Relaxed crystal structures

Cs2NiSe4 (C2/m), relaxed in r2SCAN+rVV10:
{"group": "C2/m", "cell": {"a": 12.08, "b": 8.361, "c": 5.044, "beta": 118.74}, "sites": [["Ni", "2a", 0, 0, 0], ["Se", "8j", 0.0412, 0.2131, 0.3233], ["Cs", "4i", 0.2143, 0.5, 1.0193]]}

Cs2NiSe6 (C2/m), relaxed in r2SCAN+rVV10:
{"group": "C2/m", "cell": {"a": 13.124, "b": 7.211, "c": 6.408, "beta": 113.31}, "sites": [["Ni", "2a", 0, 0, 0], ["Se", "8j", 0.0907, 0.2232, 0.2648], ["Se", "4i", 0.2036, 0, 0.5421], ["Cs", "4i", 0.1592, 0.5, 0.8193]]}

Cs2NiSe4 (C2/m), relaxed in r2SCAN+rVV10:
{"group": "C2/m", "cell": {"a": 12.816, "b": 7.971, "c": 5.669, "beta": 129.47}, "sites": [["Ni", "2a", 0, 0, 0], ["Se", "8j", 0.102, 0.2435, 0.2693], ["Cs", "4i", 0.2133, 0.5, 0.9469]]}

NiSe4S2Br2 (P-1), relaxed in r2SCAN+rVV10:
{"group": "P-1", "cell": {"a": 4.256, "b": 7.516, "c": 7.995, "alpha": 64.17, "beta": 84.53, "gamma": 81.34}, "sites": [["Ni", "1a", 0, 0, 0], ["S", "2i", 0.0479, 0.512, 0.7501], ["Se", "2i", 0.1622, 0.7366, 0.2715], ["Se", "2i", 0.173, 0.2259, 0.4828], ["Br", "2i", 0.3936, 0.8523, 0.864]]}

K2Hg2NiSe4 (C2/m), relaxed in r2SCAN+rVV10:
{"group": "C2/m", "cell": {"a": 9.364, "b": 8.163, "c": 7.517, "beta": 111.68}, "sites": [["Ni", "2a", 0, 0, 0], ["Se", "8j", 0.0818, 0.2134, 0.2228], ["Hg", "4h", 0, 0.188, 0.5], ["K", "4i", 0.1784, 0.5, 0.9658]]}

K2NiSiSe4 (P1), relaxed in r2SCAN+rVV10:
{"group": "P1", "cell": {"a": 5.118, "b": 6.598, "c": 7.615, "alpha": 62.89, "beta": 75.72, "gamma": 68.32}, "sites": [["Ni", "1a", 0, 0, 0], ["Si", "1a", 0.7295, 0.5354, -0.0024], ["Se", "1a", 0.6484, 0.1777, 0.1949], ["Se", "1a", 0.0695, 0.3764, 0.8006], ["Se", "1a", 0.8844, 0.6399, 0.1921], ["Se", "1a", 0.3786, 0.8313, 0.8087], ["K", "1a", 0.2502, 0.8353, 0.3935], ["K", "1a", 0.7074, 0.227, 0.6114]]}

Cs2NiSe6 (C2/m), relaxed in r2SCAN+rVV10:
{"group": "C2/m", "cell": {"a": 12.288, "b": 9.675, "c": 4.98, "beta": 104.67}, "sites": [["Ni", "2a", 0, 0, 0], ["Se", "8j", 0.1095, 0.1659, 0.2877], ["Se", "4h", 0, 0.3085, 0.5], ["Cs", "4i", 0.2119, 0.5, 0.088]]}

CsNi(SeH)Se (P21/m), relaxed in r2SCAN+rVV10:
{"group": "P2_1/m", "cell": {"a": 6.975, "b": 5.695, "c": 7.632, "beta": 120.36}, "sites": [["Ni", "2a", 0, 0, 0], ["Se", "2e", 0.2913, 0.25, 0.1874], ["Se", "2e", 0.8287, 0.25, 0.1225], ["H", "2e", 0.4452, 0.25, 0.1031], ["Cs", "2e", 0.2955, 0.25, 0.6634]]}

KNi(SeH)Se (P21/m), relaxed in r2SCAN:
{"group": "P2_1/m", "cell": {"a": 6.945, "b": 5.668, "c": 7.027, "beta": 122.78}, "sites": [["Ni", "2a", 0, 0, 0], ["Se", "2e", 0.2998, 0.25, 0.2244], ["Se", "2e", 0.819, 0.25, 0.1225], ["H", "2e", 0.4618, 0.25, 0.1453], ["K", "2e", 0.2753, 0.25, 0.6824]]}

CsNi(SeH)Se (P21/m), relaxed in r2SCAN:
{"group": "P2_1/m", "cell": {"a": 7.078, "b": 5.772, "c": 7.713, "beta": 120.11}, "sites": [["Ni", "2a", 0, 0, 0], ["Se", "2e", 0.2844, 0.25, 0.1828], ["Se", "2e", 0.8297, 0.25, 0.1192], ["H", "2e", 0.4362, 0.25, 0.0999], ["Cs", "2e", 0.2971, 0.25, 0.6654]]}

RbNi(SeH)Se (P21/m), relaxed in r2SCAN:
{"group": "P2_1/m", "cell": {"a": 6.993, "b": 5.68, "c": 7.027, "beta": 116.44}, "sites": [["Rb", "2e", 0.3772, 0.25, 0.6723], ["Ni", "2a", 0, 0, 0], ["H", "2e", 0.6668, 0.25, 0.1165], ["Se", "2e", 0.298, 0.25, 0.1273], ["Se", "2e", 0.9055, 0.25, 0.2011]]}

RbNi(SeH)Se (P21/m), relaxed in r2SCAN+rVV10:
{"group": "P2_1/m", "cell": {"a": 6.913, "b": 5.593, "c": 6.923, "beta": 116.11}, "sites": [["Rb", "2e", 0.3754, 0.25, 0.6722], ["Ni", "2a", 0, 0, 0], ["H", "2e", 0.6618, 0.25, 0.1195], ["Se", "2e", 0.3018, 0.25, 0.1325], ["Se", "2e", 0.9034, 0.25, 0.2062]]}

RbNi(SeH)Se (Pnma), relaxed in r2SCAN+rVV10:
{"group": "Pnma", "cell": {"a": 12.582, "b": 5.57, "c": 6.908}, "sites": [["Ni", "4a", 0, 0, 0], ["Se", "4c", 0.0758, 0.25, 0.2352], ["Se", "4c", 0.0949, 0.25, 0.8014], ["H", "4c", 0.0492, 0.25, 0.5996], ["Rb", "4c", 0.8362, 0.25, 0.4877]]}

RbNi(SeH)Se (Fmm2), relaxed in r2SCAN+rVV10:
{"group": "Fmm2", "cell": {"a": 12.747, "b": 5.882, "c": 11.523}, "sites": [["Ni", "8c", 0, 0.2496, 0.25], ["Se", "8d", 0.1226, 0, 0.3235], ["Se", "8d", 0.1198, 0.5, 0.1669], ["H", "8d", 0.2232, 0.5, 0.2399], ["Rb", "8d", 0.1457, 0, -0.0038]]}

RbNi(SeH)Se (Cmce), relaxed in r2SCAN+rVV10:
{"group": "Cmce", "cell": {"a": 5.927, "b": 11.264, "c": 13.082}, "sites": [["Ni", "8c", 0.25, 0.25, 0], ["Se", "8f", 0, 0.3691, 0.0859], ["Se", "8f", 0, 0.2771, 0.864], ["H", "8f", 0, 0.3205, 0.194], ["Rb", "8f", 0, 0.0342, 0.1485]]}
